Relaxed point defects in Y2HfO5 (Pnma)

Each is one defect in a periodic cell, named by the atoms that it adds and removes. Nearby atoms may have rearranged, and its site needn't be the most stable one. Unless it was free, the lattice is the bulk crystal's, which may come from another functional.

O in place of one Hf atom (Hf15O81Y32, charge -5, atomic moments summing to 0.8 μB), loosely relaxed in r2SCAN:
128
Lattice="7.4844 -7.4606 0 7.4844 7.4606 0 0 0 15.6962" pbc="T T T"
O 8.563 -4.634 0.048
O 1.077 -0.962 0.048
O 8.599 -0.909 0.019
O 8.598 2.77 0.02
O 4.384 -0.928 0.539
O 11.971 -0.947 0.462
O 4.39 2.791 0.533
O 11.963 2.809 0.467
Hf 4.677 -2.789 1.127
Hf 4.672 0.931 1.144
Hf 12.165 0.931 1.069
Hf 4.678 4.652 1.126
Y 8.224 -6.528 1.365
Y 8.197 -2.793 1.39
Y 8.178 0.93 1.389
Y 8.197 4.655 1.389
O 2.993 0.933 2.326
O 3.026 -2.853 2.378
O 10.512 -2.747 2.376
O 10.531 0.93 2.388
O 13.49 0.934 2.546
O 6.001 -2.773 2.631
O 6.002 4.631 2.631
O 5.986 0.934 2.66
O 8.232 -4.66 2.784
O 8.205 -0.936 2.778
O 8.207 2.797 2.778
O 8.231 6.523 2.784
Y 10.17 -4.715 3.84
Y 2.684 -0.881 3.839
Y 10.144 -0.937 3.803
Y 10.146 2.796 3.801
Y 13.901 -0.86 4.05
Y 6.42 -4.735 4.053
Y 6.515 -0.986 4.176
Y 6.518 2.848 4.178
O 4.545 -1.052 4.981
O 11.914 -0.961 5.009
O 2.622 0.932 5.049
O 11.915 2.823 5.009
O 4.548 2.916 4.982
O 9.525 0.93 5.065
O 9.665 -2.861 5.183
O 14.024 0.931 5.182
O 9.669 4.724 5.185
O 6.76 -2.944 5.446
O 6.679 0.93 5.431
O 6.762 4.813 5.444
Y 4.443 0.931 6.296
Y 4.436 -2.844 6.445
Y 11.928 -2.752 6.448
Y 12.219 0.932 6.511
Hf 8.424 0.932 6.748
Hf 8.367 -2.944 6.789
Hf 8.367 4.807 6.787
O 7.993 -0.985 7.097
O 7.989 2.849 7.091
O 8.407 -4.718 7.655
O 0.921 -0.88 7.657
O 4.829 -4.586 7.788
O 12.31 -1.007 7.788
O 4.811 -0.949 7.782
O 4.81 2.809 7.781
O 10.138 -2.684 7.87
O 2.877 0.93 7.888
O 10.124 0.935 7.879
O 13.921 0.932 7.858
O 10.136 4.544 7.871
O 6.843 -2.872 8.418
O 6.937 0.932 8.442
O 6.835 4.734 8.41
Hf 6.645 -4.883 8.943
Hf 6.552 -0.977 8.896
Hf 14.128 -0.714 8.942
Hf 6.552 2.84 8.896
Y 10.197 -4.626 9.081
Y 2.712 -0.974 9.081
Y 10.618 -0.964 9.271
Y 10.621 2.828 9.273
O 8.307 -0.942 10.164
O 8.305 2.807 10.164
O 6.701 -6.53 10.271
O 8.269 -4.525 10.313
O 8.267 6.385 10.314
O 5.168 -4.465 10.439
O 12.65 -1.133 10.439
O 10.495 -2.86 10.648
O 3.012 -2.738 10.649
O 5.46 -0.919 10.573
O 2.981 0.928 10.575
O 5.456 2.783 10.571
O 10.568 0.931 10.665
Y 8.544 0.932 11.479
Y 8.538 -2.766 11.576
Y 0.981 0.93 11.557
Y 8.54 4.628 11.58
Y 12.511 0.931 11.699
Y 4.83 -2.763 11.837
Y 4.812 0.931 11.8
Y 4.829 4.625 11.836
O 6.788 0.932 12.837
O 6.769 -2.768 12.894
O 6.768 4.63 12.895
O 6.803 -6.529 13.019
O 8.974 -4.632 13.042
O 1.488 -0.965 13.042
O 9.009 -0.897 12.998
O 9.012 2.758 12.998
O 11.992 -0.946 13.238
O 11.993 2.81 13.241
O 4.457 -0.882 13.266
O 4.458 2.744 13.265
Y 6.821 -0.913 14.249
Y 6.77 -4.652 14.292
Y 6.819 2.775 14.251
Y 6.767 6.515 14.296
Hf 2.815 -0.933 14.533
Hf 10.355 -0.926 14.49
Hf 2.816 2.796 14.532
Hf 10.356 2.787 14.491
O 3.093 -2.808 15.11
O 10.58 -2.79 15.109
O 10.61 0.93 15.123
O 3.022 0.932 15.153
O 6.423 -2.748 15.63
O 6.411 0.929 15.624
O 13.92 0.934 15.631
O 6.425 4.609 15.63

O in place of one Hf atom (Hf15O81Y32, charge +1, atomic moments summing to 0.8 μB), loosely relaxed in r2SCAN:
128
Lattice="7.4844 -7.4606 0 7.4844 7.4606 0 0 0 15.6962" pbc="T T T"
O 8.564 -0.876 0.043
O 8.566 2.741 0.041
O 8.522 -4.62 0.061
O 1.035 -0.975 0.064
O 12.004 -0.93 0.455
O 11.997 2.794 0.46
O 4.316 -0.925 0.608
O 4.306 2.79 0.62
Hf 4.681 -2.8 1.09
Hf 12.192 0.933 1.106
Hf 4.684 4.665 1.094
Hf 4.66 0.933 1.175
Y 8.252 -2.744 1.342
Y 8.25 4.606 1.342
Y 8.263 -6.527 1.368
Y 8.164 0.936 1.406
O 3.067 -2.873 2.44
O 10.551 -2.711 2.437
O 10.554 0.937 2.412
O 3.055 0.931 2.548
O 5.96 -2.756 2.665
O 6.011 0.932 2.674
O 13.493 0.936 2.669
O 5.957 4.621 2.672
O 8.269 -4.606 2.795
O 8.242 -0.925 2.83
O 8.238 2.793 2.83
O 8.259 6.472 2.788
Y 10.242 -4.532 3.701
Y 2.736 -1.065 3.716
Y 10.201 -0.862 3.816
Y 10.191 2.75 3.826
Y 6.411 -4.551 3.932
Y 13.899 -1.049 3.947
Y 6.455 -0.918 4.077
Y 6.461 2.79 4.097
O 12.025 -0.853 5.056
O 4.474 -0.849 5.066
O 1.738 0.947 5.059
O 4.478 2.705 5.073
O 12.025 2.724 5.056
O 9.769 -2.808 5.205
O 9.695 0.943 5.174
O 9.745 4.689 5.211
O 6.978 -6.518 5.336
O 6.801 -2.86 5.413
O 6.818 0.928 5.411
O 6.771 4.72 5.425
O 8.241 -6.487 5.961
Y 4.397 -2.812 6.457
Y 11.919 -2.798 6.47
Y 4.825 0.904 6.585
Y 12.043 0.934 6.645
Hf 8.415 -2.813 6.717
Hf 8.471 0.948 6.737
Hf 8.389 4.742 6.77
O 8.094 -0.947 7.211
O 8.081 2.814 7.244
O 8.355 6.551 7.629
O 8.331 -4.676 7.681
O 4.778 -4.547 7.813
O 12.271 -1.038 7.796
O 2.86 0.943 7.763
O 10.118 -2.743 7.899
O 4.808 -1.034 7.865
O 10.175 0.931 7.924
O 4.765 2.82 7.877
O 10.119 4.576 7.892
O 6.69 0.914 8.277
O 13.857 0.94 8.27
O 6.902 -2.857 8.372
O 6.784 4.669 8.355
Hf 14.067 -0.89 8.947
Hf 6.503 -4.72 9.001
Hf 6.583 -0.97 8.982
Hf 6.57 2.802 8.986
Y 10.272 -4.658 9.148
Y 2.725 -0.938 9.077
Y 10.571 -0.962 9.314
Y 10.531 2.829 9.311
O 8.283 -0.933 10.196
O 8.261 2.786 10.208
O 8.107 -4.717 10.344
O 8.113 6.573 10.349
O 5.182 -4.636 10.521
O 12.705 -0.962 10.499
O 10.47 -2.891 10.648
O 2.977 -2.707 10.64
O 5.46 -0.933 10.62
O 2.983 0.93 10.56
O 5.414 2.781 10.607
O 10.498 0.926 10.689
Y 8.515 -2.811 11.643
Y 8.525 0.924 11.589
Y 8.521 4.678 11.648
Y 1.074 0.923 11.708
Y 4.779 -2.744 11.909
Y 4.799 0.925 11.859
Y 12.29 0.917 11.92
Y 4.798 4.616 11.898
O 6.743 -6.531 12.923
O 6.732 -2.798 12.902
O 6.752 0.929 12.879
O 6.739 4.66 12.909
O 8.979 -0.946 13.023
O 8.982 2.799 13.021
O 8.995 -4.652 13.056
O 1.51 -0.944 13.06
O 11.927 -0.961 13.259
O 4.435 -0.901 13.321
O 4.44 2.764 13.322
O 11.931 2.818 13.264
Y 6.729 -4.648 14.329
Y 6.784 -0.908 14.266
Y 6.787 2.769 14.264
Y 6.725 6.511 14.337
Hf 10.304 -0.929 14.546
Hf 10.308 2.788 14.544
Hf 10.284 -4.661 14.603
Hf 2.797 -0.934 14.608
O 10.609 0.93 15.145
O 3.029 -2.816 15.223
O 10.515 -2.781 15.224
O 2.934 0.933 15.281
O 6.414 -2.725 15.656
O 6.352 0.933 15.654
O 13.946 0.934 15.661
O 6.414 4.584 15.658

Y in place of one O atom (Hf16O79Y33, charge +1), loosely relaxed in r2SCAN:
128
Lattice="7.4844 -7.4606 0 7.4844 7.4606 0 0 0 15.6962" pbc="T T T"
O 6.582 0.876 0.05
O 8.494 -4.656 0.105
O 8.788 -1.035 0.13
O 1.018 -0.921 0.092
O 8.755 2.859 0.13
O 4.211 -0.573 0.198
O 4.278 2.453 0.384
O 11.937 -1.027 0.619
O 11.902 2.906 0.648
Hf 4.65 4.473 1.044
Hf 4.64 -2.483 1.133
Hf 12.15 0.959 1.106
Y 8.094 -6.529 1.495
Y 8.099 -2.841 1.535
Y 8.251 0.948 1.548
Y 8.133 4.666 1.528
Hf 4.713 0.775 1.646
O 10.498 -2.903 2.332
O 2.934 -2.757 2.299
O 10.486 0.908 2.381
O 2.962 1.004 2.493
O 5.991 -2.974 2.639
O 5.957 4.566 2.62
O 13.457 0.926 2.653
O 8.188 -0.97 2.837
O 6.209 1.094 2.83
O 8.199 6.539 2.844
O 8.212 -4.7 2.867
O 8.263 2.837 2.881
Y 10.175 -0.969 3.731
Y 10.255 2.846 3.694
Y 2.742 -0.954 3.791
Y 10.156 -4.647 3.862
Y 6.304 -1.008 3.999
Y 6.408 -4.689 4.085
Y 13.884 -0.915 4.075
Y 6.522 2.842 4.236
O 11.923 -0.921 5.016
O 4.508 2.82 5.049
O 11.943 2.762 5.06
O 9.705 -2.78 5.177
O 4.443 -0.969 5.167
O 9.708 0.908 5.157
O 2.232 0.952 5.184
O 9.727 4.615 5.162
O 6.771 -6.572 5.463
O 6.738 -2.879 5.455
O 6.714 0.879 5.486
O 6.76 4.795 5.471
Y 11.9 -2.756 6.439
Y 11.881 0.926 6.443
Y 4.464 -2.84 6.482
Y 4.534 0.91 6.493
Hf 8.375 -2.793 6.709
Hf 0.951 0.929 6.716
Hf 8.4 0.909 6.666
Hf 8.432 4.672 6.706
O 7.988 2.789 7.151
O 8.094 -0.932 7.323
O 8.315 -4.663 7.407
O 8.382 6.532 7.442
O 4.828 -4.719 7.812
O 12.301 -0.915 7.795
O 4.787 2.889 7.788
O 10.127 -2.704 7.883
O 4.763 -1.004 7.858
O 2.721 0.955 7.855
O 10.104 0.953 7.913
O 10.132 4.528 7.894
O 6.855 -6.536 8.365
O 6.821 -2.847 8.355
O 6.663 0.932 8.389
O 6.908 4.712 8.397
Hf 6.544 -0.968 8.92
Hf 6.539 2.837 8.893
Hf 6.537 -4.691 8.997
Hf 14.008 -0.913 8.999
Y 2.804 -0.956 9.085
Y 2.855 2.838 9.103
Y 10.517 -0.922 9.261
Y 10.566 2.782 9.29
O 8.181 2.741 10.24
O 8.17 -4.667 10.289
O 8.188 -0.885 10.264
O 8.156 6.558 10.294
O 5.218 -4.653 10.518
O 5.349 -1.019 10.534
O 12.691 -0.939 10.51
O 2.956 0.93 10.52
O 5.286 2.894 10.472
O 2.961 -2.775 10.661
O 10.435 -2.798 10.663
O 10.481 0.929 10.702
Y 4.854 0.935 11.446
Y 8.455 4.657 11.528
Y 8.452 -2.782 11.552
Y 8.539 0.935 11.607
Y 1.095 0.938 11.697
Y 12.296 0.94 11.917
Y 4.708 -2.68 11.982
Y 4.71 4.578 11.962
O 6.745 -6.509 12.899
O 6.703 -2.685 12.905
O 6.707 4.553 12.872
O 8.755 -4.541 13.049
O 1.26 -1.036 13.021
O 6.685 0.956 12.96
O 9.079 -0.933 13.089
O 4.201 -0.683 13.085
O 4.206 2.605 13.105
O 9.081 2.822 13.09
O 12.041 -0.928 13.278
O 12.031 2.806 13.289
Y 6.653 -4.636 14.296
Y 7.187 -1.03 14.337
Y 7.192 2.912 14.298
Y 6.677 6.526 14.278
Y 4.861 0.967 14.4
Hf 10.018 -4.657 14.532
Hf 2.54 -0.914 14.507
Hf 10.463 -0.967 14.618
Hf 10.473 2.853 14.647
O 10.856 -2.898 14.932
O 3.325 -2.682 14.945
O 10.755 0.932 15.102
O 13.857 0.94 15.632
O 6.435 4.54 15.632
O 6.407 -2.625 15.676

Y in place of one O atom (Hf16O79Y33, charge +3), loosely relaxed in r2SCAN:
128
Lattice="7.4844 -7.4606 0 7.4844 7.4606 0 0 0 15.6962" pbc="T T T"
O 8.514 -4.68 0.101
O 8.754 -1.028 0.113
O 1.03 -0.914 0.101
O 6.571 0.933 0.057
O 8.753 2.892 0.113
O 4.322 -0.646 0.441
O 4.32 2.51 0.441
O 11.913 -1.01 0.609
O 11.914 2.875 0.606
Hf 4.649 -2.659 1.061
Hf 12.14 0.933 1.106
Hf 4.649 4.524 1.061
Y 8.068 -6.528 1.478
Y 8.124 -2.803 1.514
Y 8.291 0.933 1.508
Y 8.124 4.669 1.514
Hf 4.71 0.932 1.574
O 10.496 -2.898 2.344
O 3.011 -2.698 2.343
O 10.497 0.933 2.39
O 3.015 0.932 2.542
O 5.95 -2.706 2.625
O 13.445 0.934 2.649
O 5.952 4.571 2.625
O 8.177 -4.671 2.842
O 8.233 -0.949 2.847
O 8.233 2.814 2.846
O 8.176 6.537 2.842
O 6.148 0.932 2.851
Y 10.21 -0.96 3.745
Y 10.21 2.825 3.745
Y 10.123 -4.637 3.871
Y 2.639 -0.959 3.871
Y 6.389 -4.682 4.084
Y 13.874 -0.911 4.085
Y 6.501 -0.972 4.218
Y 6.501 2.838 4.217
O 4.488 -0.952 5.017
O 11.937 -0.913 5.044
O 4.488 2.817 5.016
O 11.936 2.779 5.044
O 9.704 -2.778 5.177
O 2.214 0.933 5.197
O 9.7 0.932 5.163
O 9.703 4.644 5.177
O 6.774 -6.526 5.437
O 6.763 -2.894 5.455
O 6.733 0.933 5.51
O 6.764 4.761 5.455
Y 4.441 -2.836 6.46
Y 11.925 -2.759 6.459
Y 4.485 0.933 6.454
Y 11.92 0.933 6.475
Hf 8.414 -6.527 6.744
Hf 8.408 -2.812 6.74
Hf 8.431 0.933 6.715
Hf 8.408 4.678 6.74
O 8.049 -0.935 7.24
O 8.049 2.801 7.239
O 8.322 -4.672 7.446
O 8.322 6.539 7.447
O 4.809 -4.677 7.8
O 4.784 -0.982 7.768
O 12.294 -0.919 7.8
O 4.784 2.849 7.768
O 10.138 -2.706 7.892
O 2.711 0.933 7.858
O 10.125 0.933 7.923
O 10.138 4.571 7.892
O 6.784 -6.528 8.322
O 6.84 -2.843 8.36
O 6.726 0.933 8.418
O 6.842 4.709 8.361
Hf 6.534 -0.966 8.899
Hf 6.533 2.832 8.899
Hf 6.526 -4.683 8.989
Hf 14.01 -0.912 8.99
Y 2.873 -0.957 9.113
Y 2.874 2.822 9.113
Y 10.542 -0.929 9.278
Y 10.543 2.794 9.278
O 8.156 -4.693 10.285
O 8.163 -0.898 10.253
O 8.161 2.763 10.253
O 8.158 6.558 10.284
O 5.206 -4.643 10.512
O 5.26 -1.018 10.468
O 12.692 -0.954 10.513
O 2.961 0.933 10.54
O 5.259 2.882 10.467
O 2.954 -2.785 10.664
O 10.439 -2.811 10.664
O 10.474 0.932 10.697
Y 4.866 0.932 11.441
Y 8.453 -2.797 11.524
Y 8.453 4.661 11.523
Y 8.528 0.932 11.582
Y 1.075 0.932 11.656
Y 4.717 -2.728 11.949
Y 12.295 0.932 11.898
Y 4.717 4.593 11.95
O 6.746 -6.528 12.888
O 6.708 -2.714 12.876
O 6.708 4.576 12.876
O 8.781 -4.57 13.036
O 1.296 -1.029 13.036
O 6.685 0.932 12.956
O 9.062 -0.952 13.074
O 9.061 2.815 13.073
O 4.263 -0.731 13.163
O 4.262 2.594 13.163
O 12.028 -0.923 13.281
O 12.027 2.787 13.28
Y 6.675 -4.663 14.266
Y 7.172 -1.066 14.292
Y 7.171 2.93 14.292
Y 6.676 6.527 14.266
Y 4.89 0.932 14.388
Hf 10.025 -4.662 14.519
Hf 2.541 -0.935 14.518
Hf 10.439 -0.969 14.592
Hf 10.439 2.833 14.591
O 10.823 -2.897 14.955
O 3.337 -2.7 14.955
O 10.694 0.932 15.122
O 6.43 -2.7 15.64
O 13.851 0.932 15.632
O 6.43 4.564 15.639

Y in place of one O atom (Hf16O79Y33, charge +5), loosely relaxed in r2SCAN:
128
Lattice="7.4844 -7.4606 0 7.4844 7.4606 0 0 0 15.6962" pbc="T T T"
O 8.609 -4.78 0.1
O 8.795 -1.055 0.106
O 1.124 -0.816 0.099
O 6.593 0.932 0.081
O 8.794 2.918 0.107
O 4.236 -0.591 0.335
O 4.237 2.456 0.335
O 11.946 -1.013 0.623
O 11.947 2.878 0.62
Hf 4.672 -2.68 1.086
Hf 12.157 0.932 1.148
Hf 4.673 4.545 1.086
Y 8.047 -6.528 1.542
Y 8.142 -2.801 1.548
Y 8.317 0.932 1.527
Y 8.142 4.666 1.548
Hf 4.68 0.932 1.57
O 10.5 -2.922 2.313
O 3.014 -2.675 2.312
O 10.508 0.933 2.411
O 2.987 0.932 2.507
O 5.941 -2.69 2.631
O 5.943 4.555 2.63
O 13.457 0.934 2.68
O 8.231 -0.947 2.84
O 6.11 0.931 2.843
O 8.23 2.811 2.839
O 8.166 -4.653 2.852
O 8.166 6.518 2.852
Y 10.203 -0.951 3.774
Y 10.202 2.816 3.774
Y 10.116 -4.635 3.891
Y 2.633 -0.961 3.891
Y 6.391 -4.682 4.122
Y 13.877 -0.911 4.123
Y 6.493 -0.962 4.226
Y 6.493 2.828 4.226
O 4.483 -0.945 5.028
O 4.483 2.81 5.027
O 11.934 -0.918 5.055
O 11.933 2.784 5.055
O 9.69 -2.776 5.167
O 2.189 0.933 5.18
O 9.69 0.932 5.161
O 9.689 4.642 5.167
O 6.761 -6.526 5.452
O 6.753 -2.881 5.462
O 6.733 0.933 5.508
O 6.753 4.747 5.461
Y 4.444 -2.83 6.467
Y 11.929 -2.765 6.466
Y 4.494 0.933 6.47
Y 11.921 0.933 6.483
Hf 8.41 -6.527 6.744
Hf 8.402 -2.806 6.738
Hf 8.425 0.933 6.717
Hf 8.401 4.671 6.738
O 8.058 -0.932 7.262
O 8.058 2.797 7.26
O 8.315 -4.67 7.454
O 8.315 6.536 7.453
O 4.802 -4.677 7.809
O 4.774 -0.982 7.792
O 12.286 -0.918 7.808
O 2.702 0.933 7.844
O 4.774 2.849 7.792
O 10.132 -2.707 7.882
O 10.119 0.934 7.921
O 10.132 4.572 7.881
O 6.78 -6.528 8.316
O 6.837 -2.838 8.353
O 6.703 0.933 8.423
O 6.839 4.704 8.354
Hf 6.529 -0.967 8.903
Hf 6.53 2.833 8.903
Hf 6.522 -4.678 8.962
Hf 14.007 -0.916 8.963
Y 2.843 -0.964 9.085
Y 2.843 2.829 9.085
Y 10.504 -0.925 9.251
Y 10.505 2.791 9.252
O 8.175 -0.894 10.245
O 8.174 2.759 10.245
O 8.136 -4.707 10.295
O 8.138 6.574 10.294
O 5.218 -4.617 10.516
O 5.292 -1.032 10.507
O 12.703 -0.979 10.516
O 2.95 0.933 10.512
O 5.292 2.898 10.507
O 2.936 -2.78 10.658
O 10.421 -2.816 10.657
O 10.484 0.932 10.701
Y 4.839 0.933 11.398
Y 8.434 -2.797 11.504
Y 8.433 4.661 11.503
Y 1.064 0.933 11.606
Y 8.527 0.933 11.552
Y 4.742 -2.811 11.862
Y 12.333 0.932 11.859
Y 4.742 4.677 11.863
O 6.785 -6.528 12.901
O 6.687 -2.69 12.888
O 6.687 4.553 12.887
O 6.678 0.932 12.984
O 8.776 -4.515 13.07
O 1.293 -1.081 13.069
O 9.074 -0.93 13.069
O 9.073 2.794 13.069
O 4.073 -0.566 13.164
O 4.073 2.429 13.164
O 12.046 -0.881 13.272
O 12.046 2.745 13.272
Y 6.693 -4.682 14.28
Y 7.227 -1.097 14.308
Y 7.227 2.961 14.309
Y 6.694 6.547 14.278
Y 5.004 0.932 14.362
Hf 10.09 -4.501 14.516
Hf 2.605 -1.095 14.516
Hf 10.456 -0.904 14.56
Hf 10.456 2.767 14.56
O 3.359 -2.775 14.912
O 10.845 -2.822 14.911
O 10.687 0.932 15.202
O 6.454 -2.701 15.656
O 13.856 0.932 15.652
O 6.455 4.566 15.656

Y in place of one O atom (Hf16O79Y33, charge -1), loosely relaxed in r2SCAN:
128
Lattice="7.4844 -7.4606 0 7.4844 7.4606 0 0 0 15.6962" pbc="T T T"
O 6.575 0.932 0.03
O 8.479 -4.65 0.09
O 8.793 -0.999 0.134
O 0.994 -0.948 0.089
O 8.794 2.864 0.134
O 4.183 -0.53 0.234
O 4.181 2.394 0.234
O 11.945 -1.044 0.627
O 11.946 2.908 0.627
Hf 4.638 -2.445 1.137
Hf 12.161 0.932 1.114
Hf 4.636 4.31 1.136
Y 8.125 -6.527 1.517
Y 8.112 -2.834 1.538
Y 8.111 4.698 1.538
Y 8.238 0.933 1.551
Hf 4.707 0.933 1.695
O 2.939 -2.77 2.291
O 10.422 -2.826 2.29
O 2.844 0.934 2.42
O 10.481 0.933 2.377
O 5.999 -2.952 2.636
O 5.998 4.819 2.635
O 13.474 0.934 2.661
O 6.322 0.934 2.808
O 8.226 -4.684 2.861
O 8.208 -0.998 2.853
O 8.209 2.865 2.855
O 8.225 6.55 2.859
Y 10.198 -0.981 3.701
Y 10.198 2.847 3.702
Y 10.26 -4.664 3.769
Y 2.775 -0.93 3.768
Y 6.289 -1 3.977
Y 6.288 2.867 3.977
Y 6.42 -4.679 4.08
Y 13.904 -0.914 4.078
O 11.929 -0.906 5.029
O 11.928 2.772 5.03
O 2.197 0.933 5.124
O 9.712 0.932 5.142
O 9.725 -2.748 5.166
O 4.452 -0.944 5.212
O 4.451 2.809 5.212
O 9.723 4.615 5.164
O 6.744 -6.527 5.491
O 6.724 -2.892 5.473
O 6.699 0.932 5.467
O 6.722 4.761 5.473
Y 11.871 0.933 6.418
Y 4.422 -2.839 6.453
Y 11.906 -2.756 6.453
Y 4.627 0.933 6.563
Hf 8.374 0.933 6.61
Hf 8.389 -2.78 6.676
Hf 0.968 0.933 6.668
Hf 8.387 4.646 6.675
O 8.044 -0.909 7.264
O 8.039 2.775 7.262
O 8.374 -4.659 7.392
O 8.375 6.524 7.391
O 4.836 -4.705 7.804
O 12.318 -0.889 7.804
O 2.736 0.933 7.824
O 10.113 -2.663 7.882
O 4.763 -1.071 7.907
O 10.104 0.935 7.898
O 4.763 2.935 7.902
O 10.112 4.526 7.881
O 6.903 -6.529 8.388
O 6.909 -2.852 8.406
O 6.545 0.932 8.364
O 6.907 4.717 8.406
Hf 6.56 -0.974 8.923
Hf 6.558 2.839 8.922
Hf 6.532 -4.692 9.001
Y 2.753 -0.971 9.048
Hf 14.014 -0.904 9.002
Y 10.244 -4.625 9.052
Y 10.532 -0.912 9.273
Y 10.536 2.778 9.273
O 8.243 -0.862 10.239
O 8.237 2.727 10.241
O 8.167 -4.684 10.298
O 8.166 6.547 10.297
O 5.215 -4.66 10.512
O 12.699 -0.936 10.513
O 2.952 0.929 10.486
O 5.445 -1.028 10.585
O 5.431 2.889 10.577
O 2.958 -2.763 10.652
O 10.44 -2.831 10.653
O 10.495 0.934 10.708
Y 4.844 0.931 11.437
Y 8.453 -2.784 11.552
Y 8.554 0.933 11.63
Y 8.456 4.649 11.554
Y 1.12 0.932 11.741
Y 12.299 0.932 11.937
Y 4.709 -2.674 11.979
Y 4.708 4.538 11.978
O 6.747 -6.529 12.908
O 6.705 -2.685 12.91
O 6.705 4.547 12.907
O 8.736 -4.54 13.035
O 1.254 -1.057 13.035
O 6.684 0.933 12.965
O 9.097 -0.954 13.096
O 4.168 -0.705 13.06
O 4.167 2.568 13.059
O 9.099 2.819 13.096
O 12.043 -0.949 13.278
O 12.043 2.813 13.278
Y 6.65 -4.637 14.316
Y 7.204 -1.022 14.336
Y 7.205 2.887 14.335
Y 6.65 6.501 14.316
Y 4.827 0.933 14.388
Hf 10.016 -4.685 14.524
Hf 2.533 -0.912 14.525
Hf 10.503 -0.992 14.671
Hf 10.504 2.856 14.672
O 10.842 -2.927 14.947
O 3.359 -2.669 14.948
O 10.797 0.932 15.085
O 13.864 0.931 15.634
O 6.407 -2.598 15.678
O 6.406 4.462 15.677

Y in place of one O atom (Hf16O79Y33, charge +2, atomic moments summing to 0.6 μB), loosely relaxed in r2SCAN:
128
Lattice="7.4844 -7.4606 0 7.4844 7.4606 0 0 0 15.6962" pbc="T T T"
O 8.505 -4.668 0.102
O 8.781 -1.034 0.126
O 1.023 -0.918 0.096
O 6.573 0.873 0.059
O 8.75 2.866 0.12
O 4.241 -0.61 0.282
O 4.304 2.46 0.433
O 11.927 -1.02 0.63
O 11.902 2.9 0.632
Hf 4.638 -2.582 1.09
Hf 12.145 0.948 1.107
Hf 4.652 4.492 1.061
Y 8.081 -6.528 1.491
Y 8.114 -2.832 1.526
Y 8.264 0.95 1.535
Y 8.126 4.669 1.526
Hf 4.706 0.833 1.611
O 10.495 -2.902 2.34
O 2.966 -2.727 2.317
O 10.488 0.923 2.382
O 2.974 0.978 2.51
O 5.971 -2.894 2.63
O 5.957 4.568 2.629
O 13.45 0.937 2.651
O 8.191 -0.963 2.837
O 6.192 1.06 2.83
O 8.189 6.54 2.847
O 8.199 -4.689 2.858
O 8.254 2.836 2.871
Y 10.179 -0.963 3.733
Y 10.238 2.844 3.716
Y 2.696 -0.947 3.828
Y 10.144 -4.646 3.869
Y 6.4 -4.678 4.083
Y 6.356 -0.98 4.072
Y 13.874 -0.908 4.079
Y 6.52 2.843 4.24
O 11.919 -0.914 5.019
O 4.503 2.809 5.043
O 4.448 -0.959 5.133
O 11.941 2.78 5.057
O 9.706 -2.778 5.176
O 2.207 0.942 5.18
O 9.707 0.922 5.156
O 9.709 4.636 5.161
O 6.75 -2.855 5.44
O 6.761 -6.551 5.457
O 6.723 0.869 5.483
O 6.75 4.797 5.469
Y 11.9 -2.754 6.438
Y 11.891 0.933 6.449
Y 4.458 -2.835 6.486
Y 4.53 0.919 6.502
Hf 8.419 -6.527 6.723
Hf 8.385 -2.793 6.717
Hf 8.413 0.918 6.679
Hf 8.417 4.675 6.714
O 7.975 2.792 7.145
O 8.093 -0.929 7.312
O 8.308 -4.661 7.411
O 8.371 6.537 7.446
O 4.824 -4.707 7.808
O 4.761 -0.999 7.849
O 12.297 -0.915 7.793
O 2.714 0.957 7.85
O 4.786 2.887 7.786
O 10.127 -2.706 7.884
O 10.107 0.958 7.915
O 10.125 4.53 7.888
O 6.817 -2.843 8.344
O 6.838 -6.533 8.358
O 6.666 0.932 8.386
O 6.902 4.712 8.398
Hf 6.546 -0.967 8.916
Hf 6.538 2.836 8.893
Hf 6.534 -4.686 8.992
Hf 14 -0.913 8.996
Y 2.794 -0.954 9.078
Y 2.859 2.836 9.105
Y 10.515 -0.924 9.263
Y 10.565 2.787 9.292
O 8.2 -0.89 10.25
O 8.183 2.742 10.234
O 8.17 -4.672 10.284
O 8.153 6.561 10.291
O 5.218 -4.648 10.517
O 5.366 -1.02 10.54
O 12.689 -0.948 10.513
O 2.963 0.923 10.524
O 5.287 2.887 10.476
O 2.964 -2.768 10.658
O 10.441 -2.806 10.662
O 10.483 0.93 10.701
Y 4.864 0.93 11.443
Y 8.457 -2.785 11.54
Y 8.457 4.658 11.518
Y 8.538 0.931 11.593
Y 1.091 0.934 11.677
Y 12.299 0.933 11.911
Y 4.719 -2.698 11.967
Y 4.717 4.585 11.956
O 6.751 -6.517 12.894
O 6.713 -2.703 12.9
O 6.713 4.564 12.872
O 8.776 -4.555 13.041
O 1.278 -1.034 13.026
O 6.691 0.945 12.963
O 9.08 -0.943 13.085
O 4.227 -0.705 13.119
O 4.242 2.602 13.141
O 9.071 2.818 13.078
O 12.041 -0.93 13.285
O 12.031 2.796 13.286
Y 6.669 -4.649 14.278
Y 7.19 -1.044 14.32
Y 7.179 2.92 14.29
Y 6.682 6.525 14.271
Y 4.877 0.942 14.394
Hf 10.025 -4.661 14.525
Hf 2.541 -0.927 14.513
Hf 10.458 -0.974 14.612
Hf 10.452 2.837 14.612
O 3.326 -2.699 14.948
O 10.85 -2.904 14.954
O 10.74 0.93 15.106
O 13.852 0.938 15.632
O 6.431 4.546 15.638
O 6.417 -2.653 15.663
